Relaxed structures from a DFT study of Au on Si's site at the 30° Shockley partial in Si (Fd-3m)

They can include metastable forms and reference structures, such as a clean host or a free molecule. Learned potentials proposed many of the starting structures, and made any amorphous part.

The defect in the perfect supercell (AuSi575, charge +2, net moment 1 μB), relaxed in r2SCAN:
576
Lattice="20.0042 -18.8602 0 20.0042 18.8602 0 0 0 15.3993" pbc="T T T"
Si 20.004 -16.503 -0.001
Si 22.227 -15.719 0
Si 15.559 -13.358 -0.001
Si 22.224 -13.362 0.002
Si 17.783 -12.573 0
Si 24.448 -12.578 0.004
Si 17.781 -10.215 0.001
Si 24.441 -10.221 0.007
Si 13.337 -9.431 -0.001
Si 20.005 -9.429 0.003
Si 26.667 -9.436 0.013
Si 13.336 -7.072 0
Si 20.003 -7.072 0.003
Si 26.643 -7.082 0.016
Si 8.891 -6.288 -0.001
Si 15.559 -6.287 0.001
Si 22.226 -6.285 0.005
Si 28.871 -6.285 0.043
Si 8.891 -3.93 -0.001
Si 15.559 -3.929 0.001
Si 22.224 -3.928 0.003
Si 28.887 -3.928 -0.001
Si 11.114 -3.145 0
Si 17.781 -3.143 0.002
Si 24.446 -3.141 0.003
Si 4.445 -0.788 -0.001
Si 11.113 -0.787 0.001
Si 17.781 -0.785 0.001
Si 24.447 -0.784 0.001
Si 6.668 -0.004 0
Si 13.335 -0.002 0.001
Si 20.003 0.001 0.001
Si 26.669 0.001 0
Si 6.665 2.353 0.002
Si 13.335 2.357 0.002
Si 20.004 2.358 0
Si 26.671 2.359 -0.001
Si 8.888 3.134 0.003
Si 15.557 3.142 0.001
Si 22.226 3.144 0
Si 8.885 5.491 0.008
Si 15.56 5.501 0.001
Si 22.227 5.501 -0.001
Si 11.109 6.267 0.008
Si 17.782 6.285 -0.001
Si 11.102 8.625 0.022
Si 13.325 9.399 0.006
Si 13.316 11.747 0.079
Si 18.894 -15.716 1.924
Si 18.892 -13.359 1.926
Si 25.556 -13.365 1.93
Si 14.448 -12.573 1.924
Si 21.115 -12.574 1.927
Si 14.448 -10.215 1.924
Si 21.112 -10.217 1.928
Si 27.775 -10.226 1.937
Si 10.003 -9.431 1.923
Si 16.671 -9.429 1.926
Si 23.335 -9.431 1.932
Si 10.003 -7.073 1.923
Si 16.67 -7.072 1.926
Si 23.328 -7.075 1.932
Si 12.226 -6.288 1.925
Si 18.892 -6.285 1.928
Si 25.549 -6.284 1.944
Si 5.556 -3.931 1.922
Si 12.225 -3.93 1.925
Si 18.892 -3.927 1.927
Si 25.557 -3.928 1.928
Si 32.234 -3.929 1.924
Si 7.78 -3.146 1.924
Si 14.447 -3.144 1.926
Si 21.114 -3.142 1.928
Si 27.78 -3.142 1.93
Si 34.453 -3.139 1.923
Si 1.111 -0.787 1.923
Si 7.779 -0.789 1.925
Si 14.447 -0.786 1.926
Si 21.114 -0.785 1.926
Si 27.782 -0.785 1.924
Si 34.455 -0.782 1.923
Si 3.334 -0.002 1.924
Si 10.001 -0.005 1.926
Si 16.669 0 1.926
Si 23.336 0.001 1.926
Si 30.006 -0.008 1.92
Si 36.677 0.003 1.922
Si 3.332 2.355 1.926
Si 10 2.352 1.929
Si 16.67 2.358 1.926
Si 23.337 2.358 1.925
Si 30.009 2.355 1.917
Si 36.676 2.36 1.924
Si 5.555 3.138 1.927
Si 12.223 3.134 1.929
Si 18.892 3.143 1.925
Si 25.559 3.143 1.924
Si 32.23 3.142 1.922
Si 12.223 5.492 1.934
Si 18.894 5.5 1.924
Si 25.561 5.501 1.923
Si 32.23 5.502 1.922
Si 7.774 6.278 1.932
Si 14.444 6.273 1.927
Si 21.116 6.286 1.924
Si 27.783 6.286 1.922
Si 14.452 8.633 1.944
Si 21.116 8.643 1.922
Si 27.784 8.644 1.922
Si 9.992 9.419 1.941
Si 16.667 9.428 1.918
Si 23.339 9.429 1.922
Si 16.654 11.783 1.917
Si 23.338 11.786 1.92
Si 18.884 12.577 1.91
Si 25.561 12.572 1.922
Si 18.892 14.932 1.92
Si 21.117 15.717 1.92
Si 29.991 -7.086 1.954
Si 32.206 -6.286 1.957
Si 20.005 -16.502 3.849
Si 15.56 -13.357 3.849
Si 17.782 -12.572 3.85
Si 11.115 -10.215 3.847
Si 13.337 -9.43 3.849
Si 8.891 -6.289 3.848
Si 8.891 -3.931 3.849
Si 35.567 -3.925 3.845
Si 4.446 -3.145 3.847
Si 11.113 -3.146 3.85
Si 31.114 -3.14 3.845
Si 4.445 -0.788 3.848
Si 31.12 -0.783 3.845
Si 37.788 -0.783 3.846
Si 0.002 0.001 3.847
Si 6.668 -0.004 3.85
Si 33.341 0.004 3.846
Si 26.672 2.358 3.848
Si 33.342 2.361 3.847
Si 22.226 3.143 3.85
Si 28.895 3.14 3.844
Si 35.565 3.146 3.848
Si 22.227 5.5 3.848
Si 28.897 5.499 3.845
Si 17.78 6.286 3.848
Si 24.449 6.286 3.848
Si 31.118 6.287 3.847
Si 17.782 8.644 3.849
Si 24.45 8.643 3.847
Si 20.003 9.43 3.845
Si 26.673 9.428 3.847
Si 19.998 11.786 3.84
Si 26.673 11.785 3.846
Si 15.555 12.578 3.842
Si 22.223 12.575 3.841
Si 22.227 14.931 3.845
Si 17.784 15.72 3.845
Si 22.227 -15.718 3.85
Si 22.225 -13.361 3.852
Si 24.447 -12.577 3.854
Si 17.781 -10.215 3.851
Si 24.444 -10.22 3.856
Si 20.003 -9.429 3.853
Si 26.666 -9.434 3.859
Si 13.337 -7.072 3.85
Si 20.002 -7.072 3.854
Si 26.663 -7.077 3.862
Si 15.56 -6.286 3.852
Si 22.223 -6.285 3.858
Si 28.882 -6.287 3.871
Si 15.559 -3.928 3.851
Si 22.225 -3.928 3.853
Si 28.894 -3.93 3.852
Si 17.781 -3.141 3.852
Si 24.448 -3.141 3.854
Si 11.113 -0.788 3.851
Si 17.781 -0.783 3.852
Si 24.448 -0.785 3.851
Si 13.335 -0.004 3.852
Si 20.003 0.001 3.851
Si 26.671 0.001 3.85
Si 6.666 2.353 3.852
Si 13.335 2.354 3.854
Si 20.004 2.358 3.85
Si 8.889 3.137 3.853
Si 15.557 3.139 3.851
Si 8.887 5.494 3.856
Si 15.56 5.498 3.855
Si 11.11 6.278 3.857
Si 11.108 8.635 3.862
Si 13.329 9.424 3.857
Si 13.341 11.778 3.869
Si 18.895 -15.715 5.773
Si 18.893 -13.358 5.775
Si 25.559 -13.362 5.778
Si 14.449 -12.571 5.773
Si 21.115 -12.573 5.776
Si 14.448 -10.214 5.774
Si 21.114 -10.216 5.778
Si 27.78 -10.221 5.781
Si 10.003 -9.431 5.772
Si 16.671 -9.428 5.776
Si 23.336 -9.431 5.78
Si 10.002 -7.073 5.773
Si 16.672 -7.071 5.778
Si 23.335 -7.074 5.782
Si 30.003 -7.077 5.788
Si 12.225 -6.287 5.775
Si 18.895 -6.284 5.78
Si 25.556 -6.285 5.785
Si 32.219 -6.279 5.773
Si 5.557 -3.931 5.771
Si 12.225 -3.93 5.775
Si 18.893 -3.927 5.777
Si 25.56 -3.929 5.778
Si 32.232 -3.925 5.765
Si 7.78 -3.146 5.773
Si 14.447 -3.144 5.776
Si 21.115 -3.142 5.778
Si 27.781 -3.142 5.777
Si 34.453 -3.137 5.767
Si 1.114 -0.784 5.771
Si 7.779 -0.789 5.774
Si 14.447 -0.786 5.777
Si 21.115 -0.785 5.776
Si 27.784 -0.785 5.774
Si 34.455 -0.78 5.769
Si 3.336 0 5.773
Si 10.002 -0.004 5.776
Si 16.668 0.001 5.777
Si 23.337 0.001 5.776
Si 30.004 0.005 5.768
Si 36.677 0.004 5.77
Si 3.334 2.357 5.774
Si 10.001 2.353 5.777
Si 16.669 2.361 5.778
Si 23.338 2.358 5.774
Si 30.008 2.361 5.77
Si 36.676 2.361 5.772
Si 5.556 3.141 5.776
Si 12.223 3.138 5.778
Si 18.892 3.144 5.775
Si 25.561 3.143 5.773
Si 32.23 3.147 5.77
Si 12.223 5.495 5.78
Si 18.893 5.501 5.774
Si 25.561 5.5 5.772
Si 32.231 5.504 5.772
Si 7.777 6.283 5.779
Si 14.444 6.282 5.778
Si 21.115 6.287 5.773
Si 27.784 6.284 5.771
Si 14.45 8.639 5.78
Si 21.116 8.644 5.771
Si 27.785 8.642 5.771
Si 9.997 9.427 5.783
Si 16.668 9.431 5.772
Si 23.338 9.43 5.771
Si 16.676 11.788 5.764
Si 23.337 11.786 5.767
Si 18.896 12.577 5.767
Si 25.56 12.572 5.769
Si 18.898 14.934 5.768
Si 21.119 15.719 5.77
Si 20.007 -16.5 7.697
Si 22.229 -15.716 7.699
Si 15.561 -13.355 7.697
Si 22.227 -13.359 7.7
Si 17.784 -12.571 7.699
Si 24.449 -12.575 7.702
Si 11.114 -10.215 7.698
Si 17.782 -10.214 7.701
Si 24.448 -10.218 7.703
Si 13.337 -9.429 7.699
Si 20.006 -9.428 7.702
Si 26.67 -9.432 7.705
Si 13.336 -7.072 7.7
Si 20.007 -7.072 7.706
Si 26.672 -7.075 7.708
Si 8.89 -6.288 7.697
Si 15.559 -6.286 7.701
Si 22.231 -6.284 7.707
Si 28.892 -6.285 7.71
Si 8.89 -3.931 7.699
Si 15.559 -3.928 7.701
Si 22.227 -3.928 7.703
Si 28.897 -3.928 7.702
Si 35.571 -3.922 7.687
Si 4.449 -3.143 7.696
Si 11.113 -3.145 7.7
Si 17.781 -3.142 7.701
Si 24.449 -3.142 7.702
Si 31.115 -3.133 7.683
Si 4.447 -0.786 7.698
Si 11.113 -0.787 7.701
Si 17.781 -0.784 7.701
Si 24.449 -0.785 7.701
Si 31.12 -0.777 7.69
Si 37.791 -0.781 7.693
Si 0.005 0.003 7.696
Si 6.67 -0.002 7.699
Si 13.335 -0.002 7.702
Si 20.003 0.001 7.7
Si 26.671 0.001 7.698
Si 33.342 0.007 7.691
Si 6.668 2.355 7.7
Si 13.335 2.357 7.703
Si 20.004 2.359 7.7
Si 26.672 2.358 7.699
Si 33.343 2.364 7.694
Si 8.89 3.14 7.702
Si 15.556 3.145 7.704
Si 22.227 3.144 7.699
Si 28.894 3.144 7.694
Si 35.566 3.148 7.696
Si 8.889 5.497 7.703
Si 15.559 5.505 7.704
Si 22.227 5.501 7.698
Si 28.896 5.502 7.697
Si 11.111 6.283 7.704
Si 17.781 6.287 7.699
Si 24.45 6.287 7.697
Si 31.118 6.288 7.696
Si 11.112 8.64 7.704
Si 17.784 8.643 7.695
Si 24.45 8.644 7.696
Si 13.331 9.431 7.701
Si 20.006 9.431 7.696
Si 26.673 9.428 7.696
Si 13.349 11.785 7.676
Si 20.013 11.787 7.688
Si 26.671 11.786 7.696
Si 15.564 12.581 7.687
Si 22.233 12.575 7.693
Si 22.231 14.932 7.694
Si 17.789 15.723 7.692
Si 18.897 -15.713 9.622
Si 18.895 -13.356 9.624
Si 25.56 -13.361 9.626
Si 14.449 -12.572 9.622
Si 21.118 -12.571 9.625
Si 14.448 -10.214 9.624
Si 21.116 -10.215 9.627
Si 27.782 -10.22 9.627
Si 10.002 -9.431 9.623
Si 16.671 -9.429 9.625
Si 23.341 -9.429 9.628
Si 10.001 -7.073 9.623
Si 16.67 -7.071 9.626
Si 23.344 -7.074 9.635
Si 30.013 -7.078 9.631
Si 12.224 -6.288 9.624
Si 18.893 -6.285 9.627
Si 25.572 -6.283 9.633
Si 32.226 -6.27 9.587
Si 5.557 -3.93 9.622
Si 12.224 -3.93 9.625
Si 18.892 -3.927 9.626
Si 25.561 -3.928 9.629
Si 32.24 -3.914 9.601
Si 7.78 -3.145 9.624
Si 14.447 -3.144 9.626
Si 21.114 -3.141 9.626
Si 27.783 -3.142 9.624
Si 34.46 -3.131 9.608
Si 1.116 -0.783 9.62
Si 7.78 -0.787 9.624
Si 14.447 -0.786 9.626
Si 21.115 -0.784 9.626
Si 27.783 -0.784 9.625
Si 34.459 -0.775 9.613
Si 3.338 0.001 9.622
Si 10.002 -0.002 9.626
Si 16.669 0 9.626
Si 23.337 0.002 9.625
Si 30.002 0.004 9.611
Si 36.681 0.007 9.617
Si 3.335 2.358 9.624
Si 10.002 2.356 9.626
Si 16.67 2.359 9.627
Si 23.337 2.359 9.624
Si 30.008 2.365 9.621
Si 36.679 2.364 9.62
Si 5.558 3.142 9.625
Si 12.224 3.141 9.628
Si 18.892 3.144 9.624
Si 25.56 3.144 9.623
Si 32.23 3.146 9.618
Si 12.224 5.501 9.628
Si 18.894 5.501 9.624
Si 25.561 5.501 9.622
Si 32.23 5.505 9.622
Si 7.779 6.283 9.627
Si 14.443 6.29 9.632
Si 21.116 6.287 9.622
Si 27.783 6.286 9.622
Si 21.117 8.644 9.621
Si 27.784 8.644 9.622
Si 14.45 8.655 9.624
Si 10 9.427 9.626
Si 16.673 9.432 9.623
Si 23.339 9.43 9.621
Si 16.694 11.787 9.596
Si 23.339 11.787 9.621
Si 18.911 12.58 9.614
Si 25.562 12.572 9.622
Si 18.902 14.936 9.614
Si 21.124 15.721 9.619
Si 20.007 -16.498 11.547
Si 22.231 -15.715 11.549
Si 15.561 -13.355 11.547
Si 17.784 -12.572 11.549
Si 11.114 -10.215 11.548
Si 13.337 -9.431 11.549
Si 13.336 -7.072 11.549
Si 8.891 -6.288 11.548
Si 8.891 -3.93 11.549
Si 35.579 -3.915 11.526
Si 4.448 -3.144 11.547
Si 11.113 -3.145 11.55
Si 31.113 -3.135 11.516
Si 4.446 -0.786 11.548
Si 24.448 -0.784 11.55
Si 31.121 -0.762 11.541
Si 37.793 -0.777 11.541
Si 0.009 0.005 11.545
Si 6.67 -0.001 11.549
Si 26.669 0.002 11.548
Si 33.346 0.005 11.538
Si 20.004 2.358 11.55
Si 26.671 2.359 11.548
Si 33.343 2.367 11.544
Si 22.226 3.144 11.549
Si 28.894 3.142 11.546
Si 35.568 3.146 11.545
Si 22.227 5.501 11.548
Si 28.895 5.502 11.547
Si 17.782 6.286 11.549
Si 24.449 6.287 11.547
Si 31.118 6.286 11.547
Si 17.786 8.643 11.547
Si 24.45 8.644 11.547
Si 20.007 9.43 11.546
Si 26.672 9.429 11.547
Si 13.39 11.813 11.461
Si 20.006 11.787 11.544
Si 26.672 11.787 11.547
Si 15.598 12.59 11.527
Si 22.229 12.574 11.546
Si 22.228 14.931 11.546
Si 17.798 15.727 11.539
Si 22.227 -13.357 11.551
Si 24.453 -12.574 11.551
Si 17.782 -10.214 11.55
Si 24.448 -10.216 11.554
Si 20.006 -9.428 11.552
Si 26.677 -9.432 11.553
Si 20.004 -7.071 11.552
Si 26.68 -7.077 11.568
Si 15.558 -6.287 11.551
Si 22.228 -6.284 11.554
Si 28.927 -6.28 11.565
Si 15.558 -3.929 11.551
Si 22.225 -3.927 11.552
Si 28.893 -3.924 11.556
Si 17.78 -3.142 11.551
Si 24.447 -3.141 11.551
Si 11.113 -0.787 11.55
Si 17.781 -0.785 11.551
Si 13.335 -0.002 11.551
Si 20.003 0.001 11.55
Si 6.668 2.357 11.55
Si 13.336 2.357 11.552
Si 8.891 3.141 11.552
Si 15.557 3.143 11.551
Si 8.89 5.5 11.552
Si 15.56 5.503 11.551
Si 11.113 6.286 11.554
Si 11.111 8.65 11.551
Si 13.329 9.446 11.564
Si 32.244 -3.858 13.437
Si 18.897 -15.716 13.473
Si 18.893 -13.357 13.474
Si 25.556 -13.362 13.478
Si 14.449 -12.574 13.473
Si 21.118 -12.573 13.476
Si 14.448 -10.215 13.474
Si 21.114 -10.216 13.477
Si 27.765 -10.225 13.485
Si 10.002 -9.431 13.473
Si 16.671 -9.43 13.475
Si 23.34 -9.43 13.479
Si 10.002 -7.073 13.473
Si 16.67 -7.072 13.475
Si 23.335 -7.073 13.479
Si 29.942 -7.109 13.537
Si 12.225 -6.288 13.474
Si 18.892 -6.285 13.477
Si 25.562 -6.283 13.482
Au 32.237 -6.299 13.457
Si 5.557 -3.93 13.472
Si 12.225 -3.929 13.475
Si 18.892 -3.928 13.476
Si 25.556 -3.926 13.477
Si 7.78 -3.145 13.473
Si 14.447 -3.144 13.475
Si 21.114 -3.142 13.476
Si 27.778 -3.14 13.476
Si 34.478 -3.138 13.458
Si 1.112 -0.785 13.472
Si 7.779 -0.787 13.474
Si 14.447 -0.786 13.476
Si 21.114 -0.785 13.475
Si 27.779 -0.783 13.474
Si 34.456 -0.765 13.465
Si 3.337 -0.001 13.473
Si 10.002 -0.003 13.475
Si 16.669 0 13.476
Si 23.336 0.001 13.475
Si 30.004 -0.004 13.47
Si 36.686 0.003 13.469
Si 3.333 2.357 13.474
Si 10.001 2.356 13.476
Si 16.67 2.358 13.475
Si 23.337 2.358 13.474
Si 30.007 2.36 13.471
Si 36.675 2.364 13.471
Si 5.558 3.139 13.476
Si 12.224 3.141 13.477
Si 18.892 3.143 13.474
Si 25.559 3.144 13.473
Si 32.23 3.141 13.471
Si 12.224 5.501 13.478
Si 18.894 5.5 13.474
Si 25.56 5.501 13.473
Si 32.23 5.503 13.472
Si 7.78 6.274 13.48
Si 14.445 6.286 13.475
Si 21.116 6.286 13.473
Si 27.783 6.286 13.472
Si 14.452 8.65 13.476
Si 21.117 8.643 13.472
Si 27.784 8.644 13.472
Si 10.004 9.403 13.49
Si 16.674 9.428 13.472
Si 23.339 9.43 13.472
Si 16.668 11.783 13.465
Si 23.339 11.787 13.471
Si 18.893 12.576 13.469
Si 25.561 12.573 13.472
Si 18.893 14.932 13.468
Si 21.118 15.718 13.47
Si 11.114 -10.216 15.397
Si 35.559 -3.925 15.398
Si 31.119 -3.17 15.391
Si 4.446 -3.145 15.397
Si 31.123 -0.787 15.387
Si 37.786 -0.784 15.397
Si 0.003 0 15.396
Si 33.344 -0.004 15.396
Si 33.341 2.361 15.395
Si 28.893 3.142 15.396
Si 35.565 3.143 15.397
Si 28.895 5.501 15.396
Si 24.449 6.286 15.397
Si 31.118 6.285 15.397
Si 17.784 8.642 15.397
Si 24.45 8.643 15.397
Si 20.006 9.429 15.396
Si 26.672 9.429 15.397
Si 20.003 11.786 15.393
Si 26.673 11.786 15.397
Si 15.532 12.578 15.371
Si 22.227 12.574 15.395
Si 22.227 14.93 15.395
Si 17.784 15.718 15.393
